Relaxed structures: TiAl(101) on C-ended Ti3AlC(001) (antiperovskite structure)

The metal film is strained to fit the substrate, and the learned potential PET-MAD placed it. DFT then relaxed the substrate's upper half and the film's two nearest planes, with the rest of the film rigid.

The strained film alone (24 Al and 24 Ti atoms), relaxed in r2SCAN+rVV10:
48
Lattice="4.1604 4.1604 0 -8.3208 12.4811 0 0 0 26.4058" pbc="T T F"
Ti 1.328 1.526 13.825
Al 3.38 3.574 13.926
Al -0.021 7.127 13.933
Al -2.799 7.835 13.946
Al -5.632 8.546 13.926
Al -1.413 2.313 13.985
Ti -2.136 5.051 14.044
Ti -0.759 9.914 14.034
Ti -3.525 10.574 14.037
Al -4.245 13.319 13.967
Ti 0.642 4.285 14.097
Ti -6.315 11.345 14.074
Ti -0.221 1.043 16.18
Al 1.817 3.064 16.225
Al -0.977 3.797 16.275
Ti 1.109 5.887 16.281
Ti -1.665 6.565 16.275
Ti -4.444 7.266 16.264
Al 0.412 8.649 16.254
Al -2.36 9.334 16.254
Al -5.137 10.028 16.253
Ti -3.053 12.11 16.27
Ti -5.835 12.795 16.298
Al -3.751 14.872 16.262
Ti 0.204 2.56 18.549
Al 2.284 4.64 18.549
Al -0.49 5.333 18.549
Al -3.263 6.027 18.549
Ti 1.591 7.414 18.549
Ti -1.183 8.107 18.549
Ti -3.957 8.801 18.549
Al -1.876 10.881 18.549
Al -4.65 11.574 18.549
Al -7.424 12.268 18.549
Ti -2.57 13.654 18.549
Ti -5.343 14.348 18.549
Al 1.346 1.357 20.857
Ti 3.426 3.437 20.857
Ti 0.652 4.131 20.857
Ti -2.121 4.824 20.857
Al 2.733 6.211 20.857
Al -0.041 6.904 20.857
Al -2.814 7.598 20.857
Ti -0.734 9.678 20.857
Ti -3.508 10.371 20.857
Ti -6.281 11.065 20.857
Al -1.428 12.451 20.857
Al -4.201 13.145 20.857

The substrate's slab alone (10 Al, 10 C and 30 Ti atoms), relaxed in r2SCAN+rVV10:
50
Lattice="4.1604 4.1604 0 -8.3208 12.4811 0 0 0 26.4058" pbc="T T F"
Ti 2.08 2.08 5.5
Ti -2.081 6.241 5.5
Ti 2.08 6.24 5.5
Ti -6.241 10.401 5.5
Ti -2.081 10.401 5.5
Al 0 0 5.611
Al 0 4.16 5.611
Al -4.16 8.321 5.611
Al 0 8.321 5.611
Al -4.16 12.481 5.611
Ti 0 2.08 7.549
C 2.08 2.08 7.549
Ti -2.08 4.16 7.549
Ti 2.08 4.16 7.549
Ti -4.16 6.24 7.549
C -2.08 6.241 7.549
Ti 0 6.24 7.549
C 2.08 6.24 7.549
Ti -2.08 8.321 7.549
C -6.241 10.401 7.549
Ti -4.16 10.401 7.549
C -2.08 10.401 7.549
Ti -6.241 12.481 7.549
Ti -2.08 12.481 7.549
Ti -4.16 14.561 7.549
Ti 2.08 2.08 9.615
Al 0 4.16 9.636
Al 4.16 4.16 9.636
Ti -2.081 6.24 9.615
Ti 2.08 6.24 9.615
Al -4.161 8.32 9.636
Al -0.001 8.32 9.636
Ti -6.241 10.401 9.615
Ti -2.081 10.401 9.615
Al -4.161 12.481 9.636
Ti -0.001 2.08 11.552
Ti -2.081 4.16 11.551
Ti 2.08 4.16 11.551
Ti -0.001 6.24 11.552
Ti -2.081 8.32 11.551
Ti -4.161 10.401 11.552
Ti -0.001 10.401 11.552
Ti -6.241 12.481 11.551
Ti -2.081 12.481 11.551
Ti -4.161 14.561 11.552
C 2.079 2.08 11.861
C -2.081 6.24 11.861
C 2.079 6.24 11.861
C -6.241 10.401 11.861
C -2.081 10.401 11.861

The strained film alone (24 Al and 24 Ti atoms), relaxed in r2SCAN+rVV10:
48
Lattice="4.1604 4.1604 0 -8.3208 12.4811 0 0 0 26.4058" pbc="T T F"
Al 0.612 1.57 14.186
Al 1.999 6.424 14.186
Al -0.775 7.117 14.186
Al -3.548 7.811 14.186
Al -2.161 12.665 14.186
Al -4.935 13.358 14.186
Ti 2.671 3.635 14.294
Ti -0.102 4.329 14.294
Ti -2.876 5.022 14.294
Ti -1.489 9.876 14.294
Ti -4.263 10.569 14.294
Ti -7.036 11.263 14.294
Al 1.073 3.06 16.503
Al -1.701 3.754 16.503
Ti 3.158 5.137 16.519
Ti 0.384 5.83 16.519
Ti -2.389 6.524 16.519
Al -0.314 8.608 16.503
Al -3.087 9.301 16.503
Al -5.861 9.994 16.503
Ti -1.003 11.378 16.519
Ti -3.776 12.071 16.519
Ti -6.55 12.764 16.519
Al -4.474 14.848 16.503
Ti -0.52 2.508 18.79
Al 1.56 4.588 18.79
Al -1.214 5.282 18.79
Ti 0.866 7.362 18.79
Ti -1.907 8.056 18.79
Ti -4.681 8.749 18.79
Al 0.173 10.136 18.79
Al -2.601 10.829 18.79
Al -5.374 11.523 18.79
Ti -3.294 13.603 18.79
Ti -6.068 14.296 18.79
Al -3.987 16.376 18.79
Al 0.622 1.306 21.098
Ti 2.702 3.386 21.098
Ti -0.072 4.079 21.098
Ti -2.845 4.773 21.098
Al 2.009 6.159 21.098
Al -0.765 6.853 21.098
Al -3.539 7.546 21.098
Ti -1.458 9.626 21.098
Ti -4.232 10.32 21.098
Ti -7.006 11.013 21.098
Al -2.152 12.4 21.098
Al -4.925 13.093 21.098
